Relaxed structures from a DFT study of AlH(CH3CH(CH3)O) adsorbed on Al-terminated γ-TiAl(110)

They can include metastable forms and reference structures, such as a clean host or a free molecule. Learned potentials proposed many of the starting structures, and made any amorphous part.

A slab (Al49C3H8OTi36), relaxed in rev-vdW-DF2 with the first 48 atoms held:
97
Lattice="12.1905 0 0 -4.0635 11.2331 0 0 0 27.5" pbc="T T F"
Al 0 1.404 6
Al 4.064 1.404 6
Al 8.127 1.404 6
Al 0 4.212 6
Al 4.064 4.212 6
Al 8.127 4.212 6
Al 0 7.021 6
Al 4.064 7.021 6
Al 8.127 7.021 6
Al 0 9.829 6
Al 4.064 9.829 6
Al 8.127 9.829 6
Ti 2.032 0 7.404
Ti 6.095 0 7.404
Ti 10.159 0 7.404
Ti 2.032 2.808 7.404
Ti 6.095 2.808 7.404
Ti 10.159 2.808 7.404
Ti -2.032 5.617 7.404
Ti 2.032 5.617 7.404
Ti 6.095 5.617 7.404
Ti -2.032 8.425 7.404
Ti 2.032 8.425 7.404
Ti 6.095 8.425 7.404
Al 0 1.404 8.808
Al 4.064 1.404 8.808
Al 8.127 1.404 8.808
Al 0 4.212 8.808
Al 4.064 4.212 8.808
Al 8.127 4.212 8.808
Al 0 7.021 8.808
Al 4.064 7.021 8.808
Al 8.127 7.021 8.808
Al 0 9.829 8.808
Al 4.064 9.829 8.808
Al 8.127 9.829 8.808
Ti 2.032 0 10.212
Ti 6.095 0 10.212
Ti 10.159 0 10.212
Ti 2.032 2.808 10.212
Ti 6.095 2.808 10.212
Ti 10.159 2.808 10.212
Ti -2.032 5.617 10.212
Ti 2.032 5.617 10.212
Ti 6.095 5.617 10.212
Ti -2.032 8.425 10.212
Ti 2.032 8.425 10.212
Ti 6.095 8.425 10.212
Al 0.002 1.395 11.641
Al 4.061 1.404 11.628
Al 8.131 1.41 11.634
Al -0.002 4.211 11.638
Al 4.061 4.205 11.63
Al 8.131 4.222 11.636
Al -0.001 7.017 11.629
Al 4.059 7.016 11.62
Al 8.126 7.03 11.639
Al 0.002 9.827 11.646
Al 4.059 9.842 11.627
Al 8.134 9.822 11.651
Ti 2.023 2.792 13.046
Ti 6.109 2.817 13.034
Ti 2.052 5.604 13.041
Ti 6.072 5.621 13.038
Ti 2.062 8.429 13.021
Ti 6.029 8.431 13.036
Ti 6.085 0.011 13.054
Ti 10.156 2.82 13.05
Ti 10.148 5.634 13.059
Ti -1.99 8.419 13.077
Ti -2.016 11.209 13.076
Ti 6.089 11.23 13.059
Al 4.082 1.431 14.334
Al 0.064 6.996 14.325
Al 8.057 7.028 14.339
Al -0.008 1.395 14.378
Al 8.123 1.414 14.363
Al 0.01 4.216 14.365
Al 4.064 4.203 14.357
Al 8.116 4.229 14.366
Al 4.051 7.016 14.365
Al 4.04 9.843 14.371
Al 8.07 9.812 14.37
Al 0.153 9.867 14.528
Al -1.937 8.519 15.745
O -0.511 9.609 16.274
H 5.348 0.269 17.11
H -2.517 7.99 17.148
H 1.998 9.005 17.108
H 3.678 0.689 17.598
C 0.043 9.794 17.612
H 0.847 7.777 17.703
C 4.522 0.011 17.793
C 1.187 8.816 17.83
H -0.785 9.555 18.303
H 4.868 0.177 18.824
H 1.593 8.926 18.846

A slab (Al49C3H8OTi36), relaxed in rev-vdW-DF2 with the first 48 atoms held:
97
Lattice="12.1905 0 0 -4.0635 11.2331 0 0 0 27.5" pbc="T T F"
Al 0 1.404 6
Al 4.064 1.404 6
Al 8.127 1.404 6
Al 0 4.212 6
Al 4.064 4.212 6
Al 8.127 4.212 6
Al 0 7.021 6
Al 4.064 7.021 6
Al 8.127 7.021 6
Al 0 9.829 6
Al 4.064 9.829 6
Al 8.127 9.829 6
Ti 2.032 0 7.404
Ti 6.095 0 7.404
Ti 10.159 0 7.404
Ti 2.032 2.808 7.404
Ti 6.095 2.808 7.404
Ti 10.159 2.808 7.404
Ti -2.032 5.617 7.404
Ti 2.032 5.617 7.404
Ti 6.095 5.617 7.404
Ti -2.032 8.425 7.404
Ti 2.032 8.425 7.404
Ti 6.095 8.425 7.404
Al 0 1.404 8.808
Al 4.064 1.404 8.808
Al 8.127 1.404 8.808
Al 0 4.212 8.808
Al 4.064 4.212 8.808
Al 8.127 4.212 8.808
Al 0 7.021 8.808
Al 4.064 7.021 8.808
Al 8.127 7.021 8.808
Al 0 9.829 8.808
Al 4.064 9.829 8.808
Al 8.127 9.829 8.808
Ti 2.032 0 10.212
Ti 6.095 0 10.212
Ti 10.159 0 10.212
Ti 2.032 2.808 10.212
Ti 6.095 2.808 10.212
Ti 10.159 2.808 10.212
Ti -2.032 5.617 10.212
Ti 2.032 5.617 10.212
Ti 6.095 5.617 10.212
Ti -2.032 8.425 10.212
Ti 2.032 8.425 10.212
Ti 6.095 8.425 10.212
Al -0.001 1.408 11.635
Al 4.068 1.412 11.635
Al 8.125 1.392 11.63
Al 0.001 4.209 11.63
Al 4.069 4.219 11.638
Al 8.13 4.207 11.62
Al -0.003 7.018 11.646
Al 4.056 7.012 11.65
Al 8.134 7.035 11.628
Al 0 9.833 11.631
Al 4.06 9.815 11.639
Al 8.129 9.834 11.635
Ti 2.031 0.027 13.038
Ti 6.121 2.808 13.038
Ti 10.131 2.797 13.042
Ti 6.16 5.622 13.038
Ti 10.126 5.619 13.021
Ti 2.035 11.216 13.044
Ti 6.091 11.226 13.046
Ti 2.051 2.823 13.054
Ti 1.996 5.604 13.075
Ti -2.017 8.438 13.057
Ti 2.012 8.405 13.061
Ti 6.105 8.418 13.062
Al -0.064 4.187 14.33
Al 4.137 4.213 14.341
Al -0.02 9.861 14.344
Al -0.013 1.412 14.359
Al 4.083 1.418 14.363
Al 8.123 1.387 14.363
Al 8.136 4.208 14.367
Al 4.109 6.998 14.37
Al 8.156 7.033 14.375
Al 4.065 9.81 14.373
Al 8.137 9.842 14.361
Al -0.144 7.053 14.505
Al 1.93 5.678 15.752
O 0.512 6.798 16.242
H 2.545 5.119 17.124
H -0.641 8.218 17.177
H 1.742 8.94 17.261
C 0.14 7.493 17.472
H -1.299 5.963 17.997
C 1.347 8.242 18.014
H 2.145 7.538 18.297
C -0.444 6.485 18.448
H 0.315 5.741 18.73
H 1.065 8.819 18.908
H -0.788 6.994 19.36

A slab (Al49C3H8OTi36), relaxed in rev-vdW-DF2 with the first 48 atoms held:
97
Lattice="12.1905 0 0 -4.0635 11.2331 0 0 0 27.5" pbc="T T F"
Al 0 1.404 6
Al 4.064 1.404 6
Al 8.127 1.404 6
Al 0 4.212 6
Al 4.064 4.212 6
Al 8.127 4.212 6
Al 0 7.021 6
Al 4.064 7.021 6
Al 8.127 7.021 6
Al 0 9.829 6
Al 4.064 9.829 6
Al 8.127 9.829 6
Ti 2.032 0 7.404
Ti 6.095 0 7.404
Ti 10.159 0 7.404
Ti 2.032 2.808 7.404
Ti 6.095 2.808 7.404
Ti 10.159 2.808 7.404
Ti -2.032 5.617 7.404
Ti 2.032 5.617 7.404
Ti 6.095 5.617 7.404
Ti -2.032 8.425 7.404
Ti 2.032 8.425 7.404
Ti 6.095 8.425 7.404
Al 0 1.404 8.808
Al 4.064 1.404 8.808
Al 8.127 1.404 8.808
Al 0 4.212 8.808
Al 4.064 4.212 8.808
Al 8.127 4.212 8.808
Al 0 7.021 8.808
Al 4.064 7.021 8.808
Al 8.127 7.021 8.808
Al 0 9.829 8.808
Al 4.064 9.829 8.808
Al 8.127 9.829 8.808
Ti 2.032 0 10.212
Ti 6.095 0 10.212
Ti 10.159 0 10.212
Ti 2.032 2.808 10.212
Ti 6.095 2.808 10.212
Ti 10.159 2.808 10.212
Ti -2.032 5.617 10.212
Ti 2.032 5.617 10.212
Ti 6.095 5.617 10.212
Ti -2.032 8.425 10.212
Ti 2.032 8.425 10.212
Ti 6.095 8.425 10.212
Al 0.002 1.405 11.637
Al 4.06 1.395 11.636
Al 8.129 1.412 11.629
Al -0.001 4.221 11.64
Al 4.06 4.208 11.635
Al 8.129 4.212 11.628
Al 4.068 7.007 11.627
Al 8.126 7.022 11.646
Al 0.002 9.82 11.639
Al 4.069 9.834 11.62
Al 8.127 9.833 11.629
Al -0.007 7.029 11.651
Ti 10.137 0.013 13.04
Ti 6.081 2.8 13.034
Ti 10.169 2.823 13.044
Ti 2.1 8.419 13.038
Ti 6.067 8.419 13.02
Ti 2.057 11.229 13.038
Ti 2.034 2.797 13.05
Ti 2.034 5.621 13.06
Ti 6.108 5.606 13.055
Ti 10.147 5.638 13.068
Ti -2.076 8.434 13.075
Ti -2.021 11.217 13.059
Al 8.11 4.186 14.333
Al 0.072 9.823 14.338
Al 8.059 9.855 14.329
Al -0.011 1.401 14.364
Al 4.075 1.389 14.366
Al 8.127 1.415 14.357
Al 0.006 4.222 14.379
Al 4.066 4.204 14.363
Al 0.05 7.041 14.37
Al 4.088 7.008 14.37
Al 4.078 9.833 14.366
Al 7.975 6.981 14.534
Al -2.126 8.365 15.744
O 8.634 7.282 16.273
H 6.345 6.017 17.055
H -1.535 8.882 17.146
H 8.578 4.719 17.244
H 6.306 7.748 17.492
C 8.273 6.837 17.616
C 6.76 6.776 17.737
H 10.041 5.586 17.777
C 8.953 5.51 17.913
H 8.671 7.611 18.295
H 6.475 6.507 18.765
H 8.751 5.205 18.951

A slab (Al49C3H8OTi36), relaxed in rev-vdW-DF2 with the first 48 atoms held:
97
Lattice="12.1905 0 0 -4.0635 11.2331 0 0 0 27.5" pbc="T T F"
Al 0 1.404 6
Al 4.064 1.404 6
Al 8.127 1.404 6
Al 0 4.212 6
Al 4.064 4.212 6
Al 8.127 4.212 6
Al 0 7.021 6
Al 4.064 7.021 6
Al 8.127 7.021 6
Al 0 9.829 6
Al 4.064 9.829 6
Al 8.127 9.829 6
Ti 2.032 0 7.404
Ti 6.095 0 7.404
Ti 10.159 0 7.404
Ti 2.032 2.808 7.404
Ti 6.095 2.808 7.404
Ti 10.159 2.808 7.404
Ti -2.032 5.617 7.404
Ti 2.032 5.617 7.404
Ti 6.095 5.617 7.404
Ti -2.032 8.425 7.404
Ti 2.032 8.425 7.404
Ti 6.095 8.425 7.404
Al 0 1.404 8.808
Al 4.064 1.404 8.808
Al 8.127 1.404 8.808
Al 0 4.212 8.808
Al 4.064 4.212 8.808
Al 8.127 4.212 8.808
Al 0 7.021 8.808
Al 4.064 7.021 8.808
Al 8.127 7.021 8.808
Al 0 9.829 8.808
Al 4.064 9.829 8.808
Al 8.127 9.829 8.808
Ti 2.032 0 10.212
Ti 6.095 0 10.212
Ti 10.159 0 10.212
Ti 2.032 2.808 10.212
Ti 6.095 2.808 10.212
Ti 10.159 2.808 10.212
Ti -2.032 5.617 10.212
Ti 2.032 5.617 10.212
Ti 6.095 5.617 10.212
Ti -2.032 8.425 10.212
Ti 2.032 8.425 10.212
Ti 6.095 8.425 10.212
Al 4.071 1.419 11.626
Al 8.123 1.402 11.645
Al -0.005 4.197 11.64
Al 4.066 4.219 11.636
Al 8.127 4.217 11.628
Al -0.002 7.009 11.63
Al 4.062 7.024 11.636
Al 8.131 7.03 11.636
Al 0.004 9.824 11.62
Al 4.063 9.825 11.629
Al 8.132 9.837 11.639
Al -0.009 1.396 11.651
Ti 2.099 0.007 13.037
Ti 6.066 0.005 13.02
Ti 2.025 5.61 13.047
Ti 6.097 5.645 13.04
Ti 10.162 5.599 13.043
Ti -2.006 8.426 13.038
Ti 2.003 8.414 13.042
Ti 2.042 2.802 13.062
Ti 6.113 2.823 13.054
Ti 10.134 2.784 13.069
Ti 6.113 8.444 13.059
Ti 6.051 11.224 13.076
Al 8.11 4.244 14.339
Al 3.994 9.804 14.328
Al 8.202 9.834 14.34
Al 0.049 1.383 14.369
Al 4.093 1.419 14.369
Al -0.002 4.192 14.374
Al 4.074 4.226 14.361
Al -0.005 7.004 14.363
Al 4.049 7.029 14.36
Al 8.149 7.036 14.364
Al 0.011 9.827 14.366
Al 7.972 1.443 14.536
Al 10.063 0.062 15.744
O 8.631 1.142 16.276
H 6.243 2.187 17.083
H 6.589 10.776 17.146
H 8.323 3.696 17.26
H 6.373 0.464 17.532
C 8.247 1.556 17.622
H 9.887 2.978 17.735
C 6.737 1.475 17.765
C 8.801 2.943 17.908
H 8.726 0.826 18.297
H 6.441 1.725 18.794
H 8.604 3.222 18.954

A slab (Al49C3H8OTi36), relaxed in rev-vdW-DF2 with the first 48 atoms held:
97
Lattice="12.1905 0 0 -4.0635 11.2331 0 0 0 27.5" pbc="T T F"
Al 0 1.404 6
Al 4.064 1.404 6
Al 8.127 1.404 6
Al 0 4.212 6
Al 4.064 4.212 6
Al 8.127 4.212 6
Al 0 7.021 6
Al 4.064 7.021 6
Al 8.127 7.021 6
Al 0 9.829 6
Al 4.064 9.829 6
Al 8.127 9.829 6
Ti 2.032 0 7.404
Ti 6.095 0 7.404
Ti 10.159 0 7.404
Ti 2.032 2.808 7.404
Ti 6.095 2.808 7.404
Ti 10.159 2.808 7.404
Ti -2.032 5.617 7.404
Ti 2.032 5.617 7.404
Ti 6.095 5.617 7.404
Ti -2.032 8.425 7.404
Ti 2.032 8.425 7.404
Ti 6.095 8.425 7.404
Al 0 1.404 8.808
Al 4.064 1.404 8.808
Al 8.127 1.404 8.808
Al 0 4.212 8.808
Al 4.064 4.212 8.808
Al 8.127 4.212 8.808
Al 0 7.021 8.808
Al 4.064 7.021 8.808
Al 8.127 7.021 8.808
Al 0 9.829 8.808
Al 4.064 9.829 8.808
Al 8.127 9.829 8.808
Ti 2.032 0 10.212
Ti 6.095 0 10.212
Ti 10.159 0 10.212
Ti 2.032 2.808 10.212
Ti 6.095 2.808 10.212
Ti 10.159 2.808 10.212
Ti -2.032 5.617 10.212
Ti 2.032 5.617 10.212
Ti 6.095 5.617 10.212
Ti -2.032 8.425 10.212
Ti 2.032 8.425 10.212
Ti 6.095 8.425 10.212
Al 0.002 1.41 11.636
Al 4.064 1.409 11.629
Al 8.122 1.389 11.639
Al -0.001 4.216 11.636
Al 4.068 4.222 11.636
Al 8.125 4.2 11.63
Al 0 7.017 11.629
Al 4.068 7.029 11.639
Al 8.131 7.016 11.62
Al -0.003 9.827 11.645
Al 8.134 9.844 11.627
Al 4.055 9.82 11.651
Ti 2.033 2.836 13.04
Ti 6.099 2.791 13.042
Ti 10.152 2.801 13.046
Ti 6.122 5.618 13.038
Ti 10.13 5.605 13.041
Ti -2.06 8.43 13.02
Ti 6.163 8.432 13.037
Ti 2.05 0.014 13.054
Ti 2.049 5.635 13.059
Ti 1.987 8.415 13.076
Ti 2.008 11.209 13.067
Ti 6.104 11.226 13.062
Al 4.046 1.435 14.339
Al -0.07 6.995 14.328
Al 4.139 7.025 14.34
Al 0.01 1.417 14.361
Al 8.125 1.384 14.373
Al -0.015 4.22 14.36
Al 4.085 4.228 14.364
Al 8.122 4.196 14.363
Al 8.138 7.018 14.366
Al 4.112 9.807 14.369
Al 8.157 9.844 14.37
Al -0.153 9.868 14.536
Al 1.936 8.481 15.744
O 0.504 9.563 16.275
H 2.526 7.964 17.146
H -1.801 10.795 17.064
H 4.47 0.893 17.254
H -1.813 9.064 17.502
C 0.141 10.003 17.619
C -1.372 10.042 17.745
H 5.954 0.049 17.768
C 4.866 0.106 17.916
H 0.552 9.234 18.297
H -1.658 10.307 18.774
H 4.67 0.403 18.957
